Relaxed structures: Pmc21 ScAlN2(010) [wurtzite (10-10)] on P63/m Ba4Ta2O9(10-10)

6 cells of ScAlN2(010) on 1 of Ba4Ta2O9(10-10), with [10-1] along [1-210]; the film is strained by +3.4% and −2.0% in the plane and −0.6% along its normal. The learned potential PET-MAD placed the film on the substrate, for up to three pairs of terminations. DFT then relaxed up to 6 Å on each side of the interface, with the rest of the substrate held and the rest of the film rigid, and the same atoms of each slab alone.

The interface (48 Al, 32 Ba, 96 N, 72 O, 48 Sc and 16 Ta atoms), relaxed in r2SCAN+rVV10:
312
Lattice="6.0694 0 0 0 16.4172 0 0 0 60.48" pbc="T T F"
O 5.56 9.933 7.287
Ba 3.077 10.426 7.291
Ba 3.089 14.191 7.29
O 5.569 14.692 7.293
O 1.23 12.307 7.915
O 4.557 12.311 8.356
Ta 0.007 10.805 8.835
Ta 0.015 13.809 8.837
O 1.645 9.925 9.293
O 1.654 14.685 9.297
O 4.831 10.023 10.047
O 4.841 14.597 10.05
O 0.296 12.307 10.408
Ba 3.052 8.214 10.696
Ba 3.039 12.316 10.676
Ba 3.061 16.407 10.688
Ba 3.114 4.103 11.038
O 5.847 4.1 11.025
O 1.495 1.842 11.397
O 1.492 6.356 11.395
O 4.533 1.688 11.894
O 4.531 6.513 11.895
Ta 0.064 2.595 12.359
Ta 0.062 5.605 12.361
Ba 6.059 10.38 12.371
Ba 6.061 14.256 12.373
O 2.642 9.966 12.502
O 2.644 14.663 12.502
O 1.482 4.101 13.047
O 4.198 12.313 13.145
O 4.834 4.1 13.396
O 1.576 12.313 13.648
O 0.415 1.774 14.046
O 0.415 6.435 14.046
Ba 3.035 2.171 14.156
Ba 3.035 6.038 14.156
Ta 3.035 10.827 14.156
Ta 3.035 13.799 14.156
O 4.665 9.983 14.617
O 4.665 14.643 14.617
O 1.82 9.983 15.337
O 1.82 14.643 15.337
O 3.325 12.313 15.673
Ba 0 0 15.908
Ba 0 4.104 15.908
Ba 0 8.209 15.908
Ba 0 12.313 15.908
O 2.745 4.104 16.143
O 4.249 1.774 16.479
O 4.249 6.435 16.479
O 1.405 1.774 17.199
O 1.405 6.435 17.199
Ta 3.035 2.618 17.66
Ta 3.035 5.59 17.66
Ba 3.035 10.379 17.66
Ba 3.035 14.246 17.66
O 5.654 9.983 17.77
O 5.654 14.643 17.77
O 4.494 4.104 18.168
O 1.169 12.313 18.402
O 1.866 4.104 18.67
O 4.61 12.313 18.905
O 3.45 1.774 19.303
O 3.45 6.435 19.303
Ba 0 2.171 19.412
Ba 0 6.038 19.412
Ta 0 10.827 19.412
Ta 0 13.799 19.412
O 1.63 9.983 19.874
O 1.63 14.643 19.874
O 4.855 9.983 20.593
O 4.855 14.643 20.593
O 0.29 12.313 20.93
Ba 3.035 0 21.164
Ba 3.035 4.104 21.164
Ba 3.035 8.209 21.164
Ba 3.035 12.313 21.164
O 5.779 4.104 21.399
O 1.214 1.774 21.736
O 1.214 6.435 21.736
O 4.439 1.774 22.455
O 4.439 6.435 22.455
Ta 0 2.618 22.917
Ta 0 5.59 22.917
Ba 0 10.379 22.917
Ba 0 14.246 22.917
O 2.619 9.983 23.026
O 2.619 14.643 23.026
O 1.45 4.112 23.47
O 4.26 12.333 23.67
O 4.897 4.102 23.93
O 1.56 12.301 24.029
O 0.422 1.74 24.557
O 0.367 6.476 24.563
Ba 3.063 2.164 24.735
Ba 3.041 6.047 24.715
Ta 2.959 10.811 24.711
Ta 2.995 13.812 24.702
O 4.58 9.919 25.151
O 4.578 14.748 25.179
O 1.551 10.052 25.702
O 1.556 14.518 25.696
O 3.293 12.307 26.042
Ba 5.989 12.31 26.048
Ba 6.003 8.225 26.341
Ba 0.041 4.09 26.369
Ba 0.072 16.4 26.356
O 2.841 4.117 26.624
O 4.659 1.991 27.103
O 4.021 6.62 27.291
O 1.124 6.231 27.502
O 1.861 1.578 27.582
Ta 3.308 2.666 28.224
Ta 2.721 5.569 28.221
O 4.388 4.287 28.757
O 1.777 3.93 29.019
Ba 5.552 6.451 29.626
Ba 0.44 1.824 29.683
O 3.791 1.667 29.819
O 2.657 6.598 29.859
Sc 2.222 7.142 31.795
Sc 3.867 1.766 31.87
N 0.389 8.269 31.884
Sc 4.252 9.803 31.942
Sc 0.147 12.606 31.945
Sc 2.346 15.224 31.908
N 0.602 16.389 31.893
N 2.522 10.943 31.96
N 4.491 13.748 31.959
N 4.712 5.456 32.064
N 2.198 2.902 32.168
Sc 0.364 4.253 32.252
Al 1.152 9.854 32.762
Al 3.182 12.547 32.785
Al 5.234 15.375 32.752
Al 1.023 1.542 32.915
N 5.493 2.569 32.937
Al 3.236 4.483 32.862
Al 5.232 7.117 32.871
N 3.635 8.171 32.928
N 5.64 10.944 32.92
N 1.606 13.633 32.922
N 3.619 16.415 32.915
N 1.713 5.592 32.991
N 1.59 9.56 34.586
N 3.62 12.289 34.608
N 5.643 15.029 34.577
Al 3.139 0.264 34.721
N 1.564 1.295 34.674
Al 5.114 2.978 34.738
N 3.613 4.09 34.666
N 5.681 6.853 34.667
Al 3.144 8.503 34.712
Al 5.174 11.242 34.724
Al 1.129 13.97 34.712
Al 1.183 5.828 34.763
N 4.435 1.407 35.642
N 0.415 4.174 35.574
N 4.46 9.66 35.616
N 0.42 12.384 35.617
Sc 4.266 13.915 35.648
N 2.448 15.091 35.62
Sc 0.179 0.209 35.691
Sc 2.215 2.964 35.661
Sc 4.291 5.72 35.682
N 2.489 6.936 35.656
Sc 0.212 8.492 35.68
Sc 2.24 11.182 35.653
Sc 4.257 1.606 37.747
Sc 0.211 4.342 37.747
Sc 2.234 7.078 37.747
Sc 4.257 9.815 37.747
Sc 0.211 12.551 37.747
Sc 2.234 15.287 37.747
N 0.421 0.073 37.792
N 2.445 2.809 37.792
N 4.468 5.545 37.792
N 0.421 8.282 37.792
N 2.445 11.018 37.792
N 4.468 13.754 37.792
Al 1.133 1.651 38.7
Al 3.156 4.388 38.7
Al 5.179 7.124 38.7
Al 1.133 9.86 38.7
Al 3.156 12.596 38.7
Al 5.179 15.333 38.7
N 5.646 2.71 38.81
N 1.599 5.446 38.81
N 3.623 8.182 38.81
N 5.646 10.919 38.81
N 1.599 13.655 38.81
N 3.623 16.391 38.81
N 1.6 1.344 40.479
N 3.623 4.08 40.479
N 5.646 6.816 40.479
N 1.6 9.552 40.479
N 3.623 12.289 40.479
N 5.646 15.025 40.479
Al 3.156 0.283 40.589
Al 5.179 3.02 40.589
Al 1.133 5.756 40.589
Al 3.156 8.492 40.589
Al 5.179 11.228 40.589
Al 1.133 13.964 40.589
Sc 0.214 0.237 41.543
N 4.466 1.444 41.499
Sc 2.237 2.973 41.543
N 0.42 4.18 41.499
Sc 4.26 5.71 41.543
N 2.443 6.916 41.499
Sc 0.214 8.446 41.543
N 4.466 9.652 41.499
Sc 2.237 11.182 41.543
N 0.42 12.389 41.499
Sc 4.26 13.918 41.543
N 2.443 15.125 41.499
Sc 4.257 1.606 43.628
Sc 0.211 4.342 43.628
Sc 2.234 7.078 43.628
Sc 4.257 9.815 43.628
Sc 0.211 12.551 43.628
Sc 2.234 15.287 43.628
N 0.421 0.073 43.672
N 2.445 2.809 43.672
N 4.468 5.545 43.672
N 0.421 8.282 43.672
N 2.445 11.018 43.672
N 4.468 13.754 43.672
Al 1.133 1.651 44.581
Al 3.156 4.388 44.581
Al 5.179 7.124 44.581
Al 1.133 9.86 44.581
Al 3.156 12.596 44.581
Al 5.179 15.333 44.581
N 5.646 2.71 44.69
N 1.599 5.446 44.69
N 3.623 8.182 44.69
N 5.646 10.919 44.69
N 1.599 13.655 44.69
N 3.623 16.391 44.69
N 1.6 1.344 46.359
N 3.623 4.08 46.359
N 5.646 6.816 46.359
N 1.6 9.552 46.359
N 3.623 12.289 46.359
N 5.646 15.025 46.359
Al 3.156 0.283 46.47
Al 5.179 3.02 46.47
Al 1.133 5.756 46.47
Al 3.156 8.492 46.47
Al 5.179 11.228 46.47
Al 1.133 13.964 46.47
Sc 0.214 0.237 47.423
N 4.466 1.444 47.379
Sc 2.237 2.973 47.423
N 0.42 4.18 47.379
Sc 4.26 5.71 47.423
N 2.443 6.916 47.379
Sc 0.214 8.446 47.423
N 4.466 9.652 47.379
Sc 2.237 11.182 47.423
N 0.42 12.389 47.379
Sc 4.26 13.918 47.423
N 2.443 15.125 47.379
N 0.423 0.074 49.546
Sc 4.262 1.609 49.502
N 2.446 2.81 49.546
Sc 0.216 4.345 49.502
N 4.469 5.546 49.546
Sc 2.239 7.081 49.502
N 0.423 8.283 49.546
Sc 4.262 9.817 49.502
N 2.446 11.019 49.546
Sc 0.216 12.554 49.502
N 4.469 13.755 49.546
Sc 2.239 15.29 49.502
Al 1.131 1.66 50.427
Al 3.154 4.397 50.427
Al 5.177 7.133 50.427
Al 1.131 9.869 50.427
Al 3.154 12.605 50.427
Al 5.177 15.341 50.427
N 5.647 2.714 50.538
N 1.601 5.45 50.538
N 3.624 8.186 50.538
N 5.647 10.923 50.538
N 1.601 13.659 50.538
N 3.624 16.395 50.538
N 1.605 1.339 52.222
N 3.628 4.075 52.222
N 5.651 6.811 52.222
N 1.605 9.547 52.222
N 3.628 12.283 52.222
N 5.651 15.02 52.222
Al 3.193 0.264 52.358
Al 5.216 3 52.358
Al 1.17 5.737 52.358
Al 3.193 8.473 52.358
Al 5.216 11.209 52.358
Al 1.17 13.945 52.358
Sc 0.174 0.264 53.19
N 4.533 1.393 53.174
Sc 2.197 3 53.19
N 0.487 4.129 53.174
Sc 4.221 5.736 53.19
N 2.51 6.866 53.174
Sc 0.174 8.472 53.19
N 4.533 9.602 53.174
Sc 2.197 11.208 53.19
N 0.487 12.338 53.174
Sc 4.221 13.945 53.19
N 2.51 15.074 53.174

The strained slab of Pmc21 ScAlN2(010) [wurtzite (10-10)] alone (48 Al, 96 N and 48 Sc atoms), relaxed in r2SCAN+rVV10:
192
Lattice="6.0694 0 0 0 16.4172 0 0 0 34.56" pbc="T T F"
Sc 0.159 4.357 6.647
Sc 4.205 9.829 6.647
Sc 2.182 15.301 6.648
N 0.473 0.018 6.696
Sc 4.209 1.618 6.656
N 2.501 2.751 6.693
N 4.519 5.49 6.696
Sc 2.186 7.09 6.656
N 0.478 8.223 6.693
N 2.497 10.962 6.696
Sc 0.162 12.563 6.656
N 4.524 13.696 6.694
Al 1.153 1.631 7.506
Al 3.174 4.363 7.505
Al 5.2 7.103 7.506
Al 1.151 9.835 7.505
Al 3.176 12.575 7.506
Al 5.197 15.307 7.505
N 5.632 2.707 7.634
N 1.581 5.436 7.634
N 3.609 8.179 7.635
N 5.627 10.909 7.634
N 1.585 13.651 7.634
N 3.604 16.381 7.635
N 1.582 1.341 9.325
N 3.605 4.077 9.325
N 5.628 6.814 9.325
N 1.582 9.549 9.325
N 3.605 12.286 9.325
N 5.628 15.022 9.325
Al 3.132 0.285 9.434
Al 5.157 3.023 9.434
Al 1.109 5.757 9.434
Al 3.134 8.495 9.434
Al 5.155 11.23 9.434
Al 1.111 13.968 9.434
N 4.453 1.43 10.319
N 0.407 4.166 10.32
N 2.429 6.902 10.319
N 4.453 9.638 10.32
N 0.406 12.375 10.319
N 2.43 15.11 10.32
Sc 0.197 0.235 10.365
Sc 2.221 2.971 10.365
Sc 4.243 5.708 10.365
Sc 0.198 8.443 10.365
Sc 2.22 11.18 10.365
Sc 4.245 13.916 10.365
Sc 4.242 1.598 12.444
Sc 0.195 4.335 12.444
Sc 2.219 7.071 12.444
Sc 4.242 9.807 12.444
Sc 0.195 12.543 12.444
Sc 2.219 15.279 12.444
N 0.406 0.066 12.489
N 2.429 2.802 12.489
N 4.452 5.538 12.489
N 0.406 8.274 12.489
N 2.429 11.01 12.489
N 4.452 13.746 12.489
Al 1.117 1.644 13.397
Al 3.14 4.38 13.397
Al 5.163 7.116 13.397
Al 1.117 9.852 13.397
Al 3.14 12.589 13.397
Al 5.163 15.325 13.397
N 5.63 2.703 13.506
N 1.584 5.439 13.506
N 3.607 8.175 13.506
N 5.63 10.911 13.506
N 1.584 13.647 13.506
N 3.607 16.384 13.506
N 1.584 1.336 15.176
N 3.607 4.072 15.176
N 5.631 6.809 15.176
N 1.584 9.545 15.176
N 3.607 12.281 15.176
N 5.631 15.017 15.176
Al 3.14 0.276 15.286
Al 5.163 3.012 15.286
Al 1.117 5.748 15.286
Al 3.14 8.484 15.286
Al 5.163 11.221 15.286
Al 1.117 13.957 15.286
Sc 0.198 0.23 16.239
N 4.45 1.436 16.195
Sc 2.221 2.966 16.239
N 0.404 4.173 16.195
Sc 4.244 5.702 16.239
N 2.427 6.909 16.195
Sc 0.198 8.438 16.239
N 4.45 9.645 16.195
Sc 2.221 11.174 16.239
N 0.404 12.381 16.195
Sc 4.244 13.911 16.239
N 2.427 15.117 16.195
Sc 4.242 1.598 18.324
Sc 0.195 4.335 18.324
Sc 2.219 7.071 18.324
Sc 4.242 9.807 18.324
Sc 0.195 12.543 18.324
Sc 2.219 15.279 18.324
N 0.406 0.066 18.369
N 2.429 2.802 18.369
N 4.452 5.538 18.369
N 0.406 8.274 18.369
N 2.429 11.01 18.369
N 4.452 13.746 18.369
Al 1.117 1.644 19.277
Al 3.14 4.38 19.277
Al 5.163 7.116 19.277
Al 1.117 9.852 19.277
Al 3.14 12.589 19.277
Al 5.163 15.325 19.277
N 5.63 2.703 19.387
N 1.584 5.439 19.387
N 3.607 8.175 19.387
N 5.63 10.911 19.387
N 1.584 13.647 19.387
N 3.607 16.384 19.387
N 1.584 1.336 21.056
N 3.607 4.072 21.056
N 5.631 6.809 21.056
N 1.584 9.545 21.056
N 3.607 12.281 21.056
N 5.631 15.017 21.056
Al 3.14 0.276 21.166
Al 5.163 3.012 21.166
Al 1.117 5.748 21.166
Al 3.14 8.484 21.166
Al 5.163 11.221 21.166
Al 1.117 13.957 21.166
Sc 0.198 0.23 22.12
N 4.45 1.436 22.076
Sc 2.221 2.966 22.12
N 0.404 4.173 22.076
Sc 4.244 5.702 22.12
N 2.427 6.909 22.076
Sc 0.198 8.438 22.12
N 4.45 9.645 22.076
Sc 2.221 11.174 22.12
N 0.404 12.381 22.076
Sc 4.244 13.911 22.12
N 2.427 15.117 22.076
N 0.407 0.066 24.243
Sc 4.246 1.601 24.198
N 2.43 2.803 24.243
Sc 0.2 4.337 24.198
N 4.454 5.539 24.243
Sc 2.223 7.074 24.198
N 0.407 8.275 24.243
Sc 4.246 9.81 24.198
N 2.43 11.011 24.243
Sc 0.2 12.546 24.198
N 4.454 13.747 24.243
Sc 2.223 15.282 24.198
Al 1.115 1.653 25.124
Al 3.138 4.389 25.124
Al 5.161 7.125 25.124
Al 1.115 9.861 25.124
Al 3.138 12.598 25.124
Al 5.161 15.334 25.124
N 5.632 2.706 25.235
N 1.585 5.442 25.235
N 3.608 8.179 25.235
N 5.632 10.915 25.235
N 1.585 13.651 25.235
N 3.608 16.387 25.235
N 1.589 1.331 26.919
N 3.612 4.067 26.919
N 5.635 6.803 26.919
N 1.589 9.54 26.919
N 3.612 12.276 26.919
N 5.635 15.012 26.919
Al 3.178 0.257 27.055
Al 5.201 2.993 27.055
Al 1.154 5.729 27.055
Al 3.178 8.465 27.055
Al 5.201 11.201 27.055
Al 1.154 13.938 27.055
Sc 0.159 0.256 27.886
N 4.517 1.385 27.871
Sc 2.182 2.992 27.886
N 0.471 4.122 27.871
Sc 4.205 5.728 27.886
N 2.494 6.858 27.871
Sc 0.159 8.465 27.886
N 4.517 9.594 27.871
Sc 2.182 11.201 27.886
N 0.471 12.33 27.871
Sc 4.205 13.937 27.886
N 2.494 15.066 27.871
